Relaxed structures from a DFT study of H2S adsorbed on α-cristobalite SiO2(101) with 4.9 Cl per nm²

They can include metastable forms and reference structures, such as a clean host or a free molecule. Learned potentials proposed many of the starting structures, and made any amorphous part.

A slab (Cl8H10O56SSi32), relaxed in r2SCAN+rVV10 with the first 40 atoms held:
107
Lattice="12.8567 0 0 -2.0524 12.6918 0 0 0 26" pbc="T T F"
H 7.08 2.814 5
H 3.353 5.987 5
H -0.375 9.16 5
H 8.755 12.333 5
H 1.73 0.184 5.474
H 10.859 3.357 5.474
H 7.132 6.53 5.474
H 3.405 9.703 5.474
O 5.86 1.102 6.332
O 2.133 4.275 6.332
O 11.262 7.448 6.332
O 7.535 10.621 6.332
Si 6.589 2.542 6.355
Si 2.862 5.715 6.355
Si -0.866 8.888 6.355
Si 8.264 12.061 6.355
Si 2.254 0.294 6.843
O 9.267 0.518 6.773
Si 11.383 3.467 6.843
O 5.539 3.691 6.773
Si 7.656 6.64 6.843
O 1.812 6.864 6.773
Si 3.929 9.813 6.843
O 10.941 10.037 6.773
O 0 2.816 6.898
O 9.129 5.989 6.898
O 5.402 9.162 6.898
O 1.675 12.335 6.898
Si 5.232 0.017 7.345
O 2.383 1.84 7.29
Si 1.505 3.19 7.345
O 11.512 5.013 7.29
Si 10.634 6.363 7.345
O 7.785 8.186 7.29
Si 6.907 9.536 7.345
O 4.058 11.358 7.29
O 7.806 2.577 7.414
O 4.078 5.75 7.414
O 0.351 8.923 7.414
O 9.48 12.096 7.414
Si 9.104 1.718 7.842
Si 5.376 4.892 7.844
Si 1.649 8.064 7.843
Si 10.778 11.238 7.841
O 10.407 2.674 7.866
O 6.68 5.846 7.865
O 2.952 9.02 7.865
O -0.775 12.193 7.865
O 5.27 0.641 8.834
O 1.539 3.815 8.838
O 10.663 6.994 8.833
O 6.941 10.174 8.832
O 8.906 1.111 9.321
O 5.174 4.297 9.328
O 1.457 7.454 9.325
O 10.578 10.632 9.321
Si 4.768 0.388 10.345
Si 10.174 6.735 10.347
O 5.723 8.45 10.344
Si 6.442 9.897 10.341
O 0.306 2.128 10.394
Si 1.05 3.56 10.354
O 9.459 5.291 10.399
O 1.977 11.646 10.394
O 11.046 0.61 10.793
Si 9.569 1.266 10.786
O 3.727 1.545 10.759
O 7.324 3.795 10.777
Si 5.844 4.444 10.792
O 0.016 4.721 10.788
O 3.593 6.965 10.814
Si 2.12 7.622 10.79
O 9.128 7.883 10.782
O -0.141 10.129 10.792
Si -1.614 10.792 10.785
O 5.393 11.038 10.791
O 9.715 2.821 11.196
O 5.985 5.996 11.215
O 2.267 9.18 11.183
O -1.461 12.349 11.187
Si 12.529 0.973 11.318
Si 8.804 4.143 11.319
Si 5.086 7.327 11.31
Si 1.342 10.491 11.317
O 6.02 0.447 11.362
O 2.297 3.615 11.376
O 11.432 6.815 11.354
O 7.687 9.958 11.368
O 8.621 0.495 11.833
Si 3.582 2.751 11.83
O 4.913 3.654 11.838
Si -0.152 5.946 11.828
Si 8.974 9.104 11.833
O 10.289 10.035 11.836
Si 5.244 12.27 11.832
O 1.164 6.875 11.851
Cl 12.459 1.573 13.248
Cl 8.715 4.741 13.248
Cl 5.072 8.034 13.207
Cl 1.268 11.07 13.253
Cl 3.323 1.988 13.681
Cl -0.475 5.272 13.704
Cl 8.718 8.42 13.711
Cl 4.965 11.614 13.717
H 2.535 6.529 14.442
S 3.296 5.429 14.551
H 2.233 4.662 14.838

A slab (Cl8H10O56SSi32), relaxed in r2SCAN+rVV10 with the first 40 atoms held:
107
Lattice="12.8567 0 0 -2.0524 12.6918 0 0 0 26" pbc="T T F"
H 7.08 2.814 5
H 3.353 5.987 5
H -0.375 9.16 5
H 8.755 12.333 5
H 1.73 0.184 5.474
H 10.859 3.357 5.474
H 7.132 6.53 5.474
H 3.405 9.703 5.474
O 5.86 1.102 6.332
O 2.133 4.275 6.332
O 11.262 7.448 6.332
O 7.535 10.621 6.332
Si 6.589 2.542 6.355
Si 2.862 5.715 6.355
Si -0.866 8.888 6.355
Si 8.264 12.061 6.355
Si 2.254 0.294 6.843
O 9.267 0.518 6.773
Si 11.383 3.467 6.843
O 5.539 3.691 6.773
Si 7.656 6.64 6.843
O 1.812 6.864 6.773
Si 3.929 9.813 6.843
O 10.941 10.037 6.773
O 0 2.816 6.898
O 9.129 5.989 6.898
O 5.402 9.162 6.898
O 1.675 12.335 6.898
Si 5.232 0.017 7.345
O 2.383 1.84 7.29
Si 1.505 3.19 7.345
O 11.512 5.013 7.29
Si 10.634 6.363 7.345
O 7.785 8.186 7.29
Si 6.907 9.536 7.345
O 4.058 11.358 7.29
O 7.806 2.577 7.414
O 4.078 5.75 7.414
O 0.351 8.923 7.414
O 9.48 12.096 7.414
Si 9.103 1.718 7.842
Si 5.375 4.892 7.843
Si 1.65 8.064 7.843
Si 10.778 11.238 7.841
O 10.407 2.674 7.866
O 6.68 5.846 7.865
O 2.952 9.021 7.865
O -0.775 12.193 7.865
O 5.27 0.641 8.834
O 1.538 3.816 8.837
O 10.663 6.991 8.835
O 6.941 10.174 8.832
O 8.903 1.111 9.321
O 5.172 4.295 9.327
O 1.46 7.455 9.323
O 10.576 10.632 9.32
Si 4.766 0.394 10.345
Si 10.163 6.735 10.346
O 5.711 8.46 10.347
Si 6.437 9.903 10.34
O 0.297 2.131 10.389
Si 1.04 3.563 10.351
O 9.434 5.296 10.389
O 1.969 11.656 10.398
O 11.04 0.612 10.797
Si 9.565 1.27 10.786
O 3.731 1.561 10.752
O 7.31 3.789 10.791
Si 5.835 4.45 10.793
O 0.006 4.725 10.78
O 3.588 6.967 10.822
Si 2.115 7.627 10.792
O 9.121 7.889 10.775
O -0.144 10.132 10.793
Si -1.616 10.794 10.784
O 5.392 11.05 10.785
O 9.711 2.827 11.19
O 5.986 6.004 11.205
O 2.267 9.187 11.176
O -1.465 12.352 11.185
Si 12.525 0.975 11.316
Si 8.794 4.145 11.316
Si 5.081 7.332 11.311
Si 1.34 10.495 11.318
O 6.015 0.454 11.365
O 2.282 3.615 11.379
O 11.411 6.802 11.366
O 7.681 9.962 11.369
O 8.615 0.505 11.836
Si 3.573 2.76 11.828
O 4.893 3.68 11.846
Si -0.16 5.945 11.828
O 1.145 6.885 11.84
Si 8.969 9.107 11.829
O 10.284 10.038 11.835
Si 5.24 12.276 11.831
Cl 12.46 1.577 13.246
Cl 8.723 4.748 13.246
Cl 5.083 8.025 13.212
Cl 1.267 11.07 13.255
Cl 3.321 1.983 13.675
Cl -0.451 5.258 13.703
Cl 8.718 8.421 13.707
Cl 4.962 11.613 13.713
S 3.017 5.65 14.51
H 4.238 5.263 14.911
H 2.449 4.529 14.981

A slab (Cl8H10O56SSi32), relaxed in r2SCAN+rVV10 with the first 40 atoms held:
107
Lattice="12.8567 0 0 -2.0524 12.6918 0 0 0 26" pbc="T T F"
H 7.08 2.814 5
H 3.353 5.987 5
H -0.375 9.16 5
H 8.755 12.333 5
H 1.73 0.184 5.474
H 10.859 3.357 5.474
H 7.132 6.53 5.474
H 3.405 9.703 5.474
O 5.86 1.102 6.332
O 2.133 4.275 6.332
O 11.262 7.448 6.332
O 7.535 10.621 6.332
Si 6.589 2.542 6.355
Si 2.862 5.715 6.355
Si -0.866 8.888 6.355
Si 8.264 12.061 6.355
Si 2.254 0.294 6.843
O 9.267 0.518 6.773
Si 11.383 3.467 6.843
O 5.539 3.691 6.773
Si 7.656 6.64 6.843
O 1.812 6.864 6.773
Si 3.929 9.813 6.843
O 10.941 10.037 6.773
O 0 2.816 6.898
O 9.129 5.989 6.898
O 5.402 9.162 6.898
O 1.675 12.335 6.898
Si 5.232 0.017 7.345
O 2.383 1.84 7.29
Si 1.505 3.19 7.345
O 11.512 5.013 7.29
Si 10.634 6.363 7.345
O 7.785 8.186 7.29
Si 6.907 9.536 7.345
O 4.058 11.358 7.29
O 7.806 2.577 7.414
O 4.078 5.75 7.414
O 0.351 8.923 7.414
O 9.48 12.096 7.414
Si 9.104 1.717 7.844
Si 5.376 4.892 7.841
Si 1.649 8.064 7.842
Si 10.778 11.238 7.844
O 10.407 2.674 7.866
O 6.679 5.847 7.865
O 2.952 9.02 7.865
O -0.774 12.192 7.865
O 5.261 0.647 8.833
O 1.538 3.828 8.832
O 10.67 6.988 8.834
O 6.94 10.162 8.838
O 8.913 1.109 9.326
O 5.176 4.286 9.321
O 1.45 7.457 9.322
O 10.576 10.642 9.327
Si 4.771 0.386 10.347
O 0.323 2.1 10.344
Si 1.04 3.548 10.342
Si 10.171 6.73 10.345
O 9.436 5.294 10.392
O 5.71 8.469 10.39
Si 6.452 9.902 10.353
O 2.004 11.633 10.395
O 11.048 0.619 10.816
Si 9.573 1.273 10.793
O 3.724 1.532 10.784
O 7.314 3.782 10.791
Si 5.84 4.444 10.785
O -0.01 4.687 10.794
O 3.591 6.955 10.793
Si 2.114 7.61 10.787
O 9.127 7.883 10.765
O -0.132 10.139 10.777
Si -1.611 10.787 10.792
O 5.415 11.06 10.791
O 9.719 2.83 11.19
O 5.992 6 11.191
O 2.259 9.165 11.199
O -1.471 12.339 11.218
Si 12.541 0.979 11.312
Si 8.797 4.143 11.317
Si 5.074 7.317 11.317
Si 1.349 10.487 11.318
O 6.029 0.464 11.354
O 2.286 3.61 11.367
O 11.424 6.79 11.361
O 7.7 9.957 11.375
O 8.617 0.522 11.849
Si 3.572 2.754 11.833
O 4.888 3.683 11.836
Si -0.158 5.921 11.833
O 1.167 6.837 11.832
Si 8.983 9.093 11.831
O 10.315 9.995 11.836
Si 5.249 12.287 11.829
Cl 12.533 1.69 13.207
Cl 5.004 7.924 13.246
Cl 1.262 11.092 13.245
Cl 8.723 4.73 13.251
Cl 3.316 2.074 13.712
Cl -0.438 5.27 13.719
Cl 8.723 8.34 13.686
Cl 4.923 11.616 13.706
H 10.031 0.207 14.479
S 8.703 11.771 14.544
H 7.617 11.028 14.805

A slab (Cl8H10O56SSi32), relaxed in r2SCAN+rVV10 with the first 40 atoms held:
107
Lattice="12.8567 0 0 -2.0524 12.6918 0 0 0 26" pbc="T T F"
H 7.08 2.814 5
H 3.353 5.987 5
H -0.375 9.16 5
H 8.755 12.333 5
H 1.73 0.184 5.474
H 10.859 3.357 5.474
H 7.132 6.53 5.474
H 3.405 9.703 5.474
O 5.86 1.102 6.332
O 2.133 4.275 6.332
O 11.262 7.448 6.332
O 7.535 10.621 6.332
Si 6.589 2.542 6.355
Si 2.862 5.715 6.355
Si -0.866 8.888 6.355
Si 8.264 12.061 6.355
Si 2.254 0.294 6.843
O 9.267 0.518 6.773
Si 11.383 3.467 6.843
O 5.539 3.691 6.773
Si 7.656 6.64 6.843
O 1.812 6.864 6.773
Si 3.929 9.813 6.843
O 10.941 10.037 6.773
O 0 2.816 6.898
O 9.129 5.989 6.898
O 5.402 9.162 6.898
O 1.675 12.335 6.898
Si 5.232 0.017 7.345
O 2.383 1.84 7.29
Si 1.505 3.19 7.345
O 11.512 5.013 7.29
Si 10.634 6.363 7.345
O 7.785 8.186 7.29
Si 6.907 9.536 7.345
O 4.058 11.358 7.29
O 7.806 2.577 7.414
O 4.078 5.75 7.414
O 0.351 8.923 7.414
O 9.48 12.096 7.414
Si 9.104 1.718 7.842
Si 5.376 4.892 7.844
Si 1.649 8.064 7.843
Si 10.778 11.238 7.841
O 10.407 2.674 7.866
O 6.68 5.846 7.865
O 2.952 9.02 7.865
O -0.775 12.193 7.865
O 5.272 0.639 8.834
O 1.538 3.817 8.837
O 10.661 6.992 8.834
O 6.941 10.176 8.832
O 8.905 1.112 9.322
O 5.173 4.297 9.328
O 1.459 7.455 9.325
O 10.577 10.633 9.321
Si 4.769 0.393 10.346
Si 10.169 6.735 10.347
O 5.715 8.457 10.342
Si 6.44 9.901 10.34
O 0.3 2.13 10.387
Si 1.044 3.561 10.352
O 9.445 5.294 10.397
O 1.974 11.653 10.402
O 11.043 0.612 10.797
Si 9.568 1.269 10.788
O 3.735 1.559 10.752
O 7.314 3.794 10.79
Si 5.838 4.449 10.794
O 0.011 4.724 10.785
O 3.589 6.967 10.821
Si 2.115 7.625 10.792
O 9.125 7.886 10.78
O -0.142 10.133 10.793
Si -1.616 10.796 10.785
O 5.392 11.044 10.791
O 9.711 2.825 11.195
O 5.986 6.004 11.211
O 2.266 9.184 11.181
O -1.463 12.352 11.187
Si 12.528 0.977 11.318
Si 8.797 4.145 11.32
Si 5.083 7.332 11.308
Si 1.341 10.494 11.32
O 6.02 0.453 11.364
O 2.289 3.612 11.377
O 11.423 6.81 11.358
O 7.683 9.959 11.369
O 8.62 0.5 11.836
Si 3.576 2.756 11.832
O 4.897 3.678 11.847
Si -0.157 5.945 11.831
O 1.155 6.88 11.848
Si 8.972 9.106 11.831
O 10.286 10.037 11.836
Si 5.243 12.274 11.832
Cl 12.465 1.582 13.246
Cl 8.719 4.746 13.249
Cl 5.082 8.036 13.207
Cl 1.266 11.065 13.258
Cl 3.333 1.98 13.677
Cl -0.467 5.272 13.706
Cl 8.719 8.423 13.71
Cl 4.963 11.617 13.717
S 2.923 5.311 14.604
H 2.719 6.637 14.572
H 4.229 5.47 14.871
